Relaxed surfaces of XeSn3Ca24O32 (P4/mmm)

Miller indices refer to the conventional cell with roughly a = 9.6 Å, c = 9.6 Å. A slab's termination, or an adsorbate's site, needn't be the most stable one. Unless it was free, the lattice is the bulk crystal's, which may come from another functional.

A (100) slab (48 Ca, 64 O, 6 Sn and 2 Xe atoms), relaxed in r2SCAN with the first 60 atoms held:
120
Lattice="9.5077 0 0 0 9.6804 0 0 0 31.9325" pbc="T T F"
O 2.645 0 12.264
Sn 4.754 0 12.264
O 6.863 0 12.264
O 4.754 2.096 12.264
Ca 2.357 2.424 12.264
Ca 7.151 2.424 12.264
O 0 2.73 12.264
Sn 0 4.84 12.264
O 2.119 4.84 12.264
O 7.389 4.84 12.264
O 0 6.95 12.264
Ca 2.357 7.256 12.264
Ca 7.151 7.256 12.264
O 4.754 7.584 12.264
O 0 4.84 14.324
O 4.754 0 14.373
Ca 2.409 0 14.608
Ca 7.098 0 14.608
O 2.376 2.409 14.641
O 7.131 2.409 14.641
Ca 2.392 4.84 14.626
Ca 7.116 4.84 14.626
O 2.376 7.272 14.641
O 7.131 7.272 14.641
Ca 4.754 2.424 14.661
Ca 0 2.544 14.713
Ca 0 7.136 14.713
Ca 4.754 7.256 14.661
O 0 0 14.915
O 4.754 4.84 14.899
Xe 0 0 17.018
O 2.103 0 17.018
O 7.405 0 17.018
Ca 2.305 2.544 17.018
Ca 7.203 2.544 17.018
O 4.754 2.73 17.018
O 0 2.77 17.018
O 2.694 4.84 17.018
Sn 4.754 4.84 17.018
O 6.814 4.84 17.018
O 0 6.91 17.018
O 4.754 6.95 17.018
Ca 2.305 7.136 17.018
Ca 7.203 7.136 17.018
O 0 0 19.121
O 4.754 4.84 19.137
Ca 0 2.544 19.322
Ca 0 7.136 19.322
Ca 2.409 0 19.427
Ca 7.098 0 19.427
O 2.376 2.409 19.394
Ca 4.754 2.424 19.374
O 7.131 2.409 19.394
Ca 2.392 4.84 19.41
Ca 7.116 4.84 19.41
O 2.376 7.272 19.394
Ca 4.754 7.256 19.374
O 7.131 7.272 19.394
O 4.754 0 19.663
O 0 4.84 19.712
Xe 0 0 7.29
O 2.099 0 7.438
O 7.408 0 7.438
O 0 2.106 7.435
O 0 7.575 7.435
Ca 2.418 2.466 7.459
Ca 7.09 2.466 7.459
O 2.718 4.84 7.548
O 6.789 4.84 7.548
Ca 2.418 7.214 7.459
Ca 7.09 7.214 7.459
O 4.754 2.795 7.555
O 4.754 6.885 7.555
Sn 4.754 4.84 7.747
O 2.372 2.418 9.811
O 7.135 2.418 9.811
O 4.754 4.84 9.783
O 2.372 7.263 9.811
O 7.135 7.263 9.811
Ca 2.294 0 9.926
Ca 7.214 0 9.926
Ca 0 2.318 9.931
Ca 4.754 2.379 9.912
Ca 2.338 4.84 9.907
Ca 7.17 4.84 9.907
Ca 4.754 7.301 9.912
Ca 0 7.362 9.931
O 0 0 10.122
O 4.754 0 10.165
O 0 4.84 10.171
O 2.653 0 21.763
Sn 4.754 0 21.796
O 6.855 0 21.763
O 4.754 2.101 21.765
Ca 2.366 2.422 21.755
Ca 7.142 2.422 21.755
O 0 2.735 21.78
Sn 0 4.84 21.812
O 2.105 4.84 21.776
O 7.403 4.84 21.776
O 0 6.945 21.78
Ca 2.366 7.258 21.755
Ca 7.142 7.258 21.755
O 4.754 7.58 21.765
O 4.754 0 23.92
O 0 4.84 23.937
Ca 2.3 0 24.07
Ca 7.208 0 24.07
Ca 0 2.343 24.084
O 2.378 2.418 24.056
O 7.13 2.418 24.056
Ca 4.754 2.498 24.071
Ca 2.456 4.84 24.074
Ca 7.052 4.84 24.074
Ca 4.754 7.183 24.071
Ca 0 7.337 24.084
O 2.378 7.263 24.056
O 7.13 7.263 24.056
O 0 0 24.325
O 4.754 4.84 24.325
